Relaxed surfaces of UNiAs2 (P4/nmm)

Miller indices refer to the conventional cell with roughly a = 4.0 Å, c = 9.1 Å. A slab's termination, or an adsorbate's site, needn't be the most stable one. Unless it was free, the lattice is the bulk crystal's, which may come from another functional.

A (001) slab with N added as an adsorbate (As8NNi4U4, net moment 1 μB), relaxed in RPBE with the first 10 atoms held:
17
Lattice="5.6247 0 0 0 5.6432 0 0 0 24.6544" pbc="T T F"
As 2.795 1.43 6.509
As 1.165 5.445 7.309
U 4.101 0.06 8.666
U 1.456 2.752 8.679
As 4.248 2.877 9.491
As 1.378 0.003 9.892
Ni 2.843 1.514 11.051
Ni 5.558 1.499 11.067
Ni 0.042 4.103 11.082
Ni 2.757 4.087 11.097
As 4.267 5.561 12.258
As 1.304 2.807 12.613
U 4.053 2.786 13.531
U 1.622 0.023 13.651
N 3.035 1.281 14.614
As 4.485 0.008 15.259
As 2.89 4.021 15.884
